Relaxed crystal structures

NaAg3TiS4 (P-43m), relaxed in r2SCANh:
{"group": "P-43m", "cell": {"a": 6.029}, "sites": [["Na", "1a", 0, 0, 0], ["Ag", "3c", 0, 0.5, 0.5], ["Ti", "1b", 0.5, 0.5, 0.5], ["S", "4e", 0.2786, 0.2786, 0.2786]]}

Cu4TiS4 (I-42m), relaxed in r2SCANh:
{"group": "I-42m", "cell": {"a": 5.428, "c": 10.554}, "sites": [["Ti", "2a", 0, 0, 0], ["Cu", "4c", 0, 0.5, 0], ["Cu", "4e", 0, 0, 0.2593], ["S", "8i", 0.2424, 0.2424, 0.1248]]}

Na4TiS4 (I-42m), relaxed in r2SCANh:
{"group": "I-42m", "cell": {"a": 6.566, "c": 11.406}, "sites": [["Ti", "2a", 0, 0, 0], ["Na", "4c", 0, 0.5, 0], ["Na", "4e", 0, 0, 0.2982], ["S", "8i", 0.1999, 0.1999, 0.1149]]}

CsNa3TiS4 (P-43m), relaxed in r2SCANh:
{"group": "P-43m", "cell": {"a": 6.722}, "sites": [["Cs", "1a", 0, 0, 0], ["Na", "3c", 0, 0.5, 0.5], ["Ti", "1b", 0.5, 0.5, 0.5], ["S", "4e", 0.3052, 0.3052, 0.3052]]}

KLi3TiS4 (P-43m), relaxed in r2SCANh:
{"group": "P-43m", "cell": {"a": 6.11}, "sites": [["K", "1a", 0, 0, 0], ["Li", "3c", 0, 0.5, 0.5], ["Ti", "1b", 0.5, 0.5, 0.5], ["S", "4e", 0.2887, 0.2887, 0.2887]]}

CsLi3TiS4 (P-43m), relaxed in r2SCANh:
{"group": "P-43m", "cell": {"a": 6.331}, "sites": [["Cs", "1a", 0, 0, 0], ["Li", "3c", 0, 0.5, 0.5], ["Ti", "1b", 0.5, 0.5, 0.5], ["S", "4e", 0.2964, 0.2964, 0.2964]]}

RbLi3TiS4 (P-43m), relaxed in r2SCANh:
{"group": "P-43m", "cell": {"a": 6.208}, "sites": [["Rb", "1a", 0, 0, 0], ["Li", "3c", 0, 0.5, 0.5], ["Ti", "1b", 0.5, 0.5, 0.5], ["S", "4e", 0.2922, 0.2922, 0.2922]]}

RbLi3TiS4 (R3m), relaxed in r2SCANh:
{"group": "R3m", "cell": {"a": 9.139, "c": 9.467}, "sites": [["Rb", "3a", 0, 0, 0], ["Li", "9b", 0.1597, 0.8403, 0.405], ["Ti", "3a", 0, 0, 0.5858], ["S", "3a", 0, 0, 0.3491], ["S", "9b", 0.1321, 0.8679, 0.6688]]}

CsLi3TiS4 (R3m), relaxed in r2SCANh:
{"group": "R3m", "cell": {"a": 9.314, "c": 9.705}, "sites": [["Cs", "3a", 0, 0, 0], ["Li", "9b", 0.1602, 0.8398, 0.4031], ["Ti", "3a", 0, 0, 0.5814], ["S", "3a", 0, 0, 0.3508], ["S", "9b", 0.1296, 0.8704, 0.6623]]}

Cs2Li2TiS4 (C222), relaxed in r2SCANh:
{"group": "C222", "cell": {"a": 6.041, "b": 13.677, "c": 6.013}, "sites": [["Ti", "2a", 0, 0, 0], ["Li", "2b", 0, 0.5, 0], ["Li", "2d", 0, 0, 0.5], ["Cs", "4k", 0.25, 0.25, 0.7307], ["S", "8l", 0.2202, 0.0917, 0.2195]]}

RbLi3TiS4 (P2), relaxed in r2SCANh:
{"group": "P2", "cell": {"a": 5.804, "b": 5.807, "c": 7.455, "beta": 112.05}, "sites": [["Ti", "1a", 0, 0, 0], ["Li", "1a", 0, 0.4962, 0], ["Li", "1c", 0.5, 0.0011, 0], ["Li", "1c", 0.5, 0.4905, 0], ["Rb", "1d", 0.5, 0.7413, 0.5], ["S", "2e", 0.3176, 0.228, 0.1811], ["S", "2e", 0.8531, 0.766, 0.1755]]}

RbLi3TiS4 (I222), relaxed in r2SCANh:
{"group": "I222", "cell": {"a": 6.922, "b": 6.201, "c": 9.401}, "sites": [["Ti", "2a", 0, 0, 0], ["Rb", "2c", 0, 0, 0.5], ["Li", "2d", 0, 0.5, 0], ["Li", "4j", 0, 0.5, 0.2858], ["S", "8k", 0.1758, 0.2188, 0.1423]]}
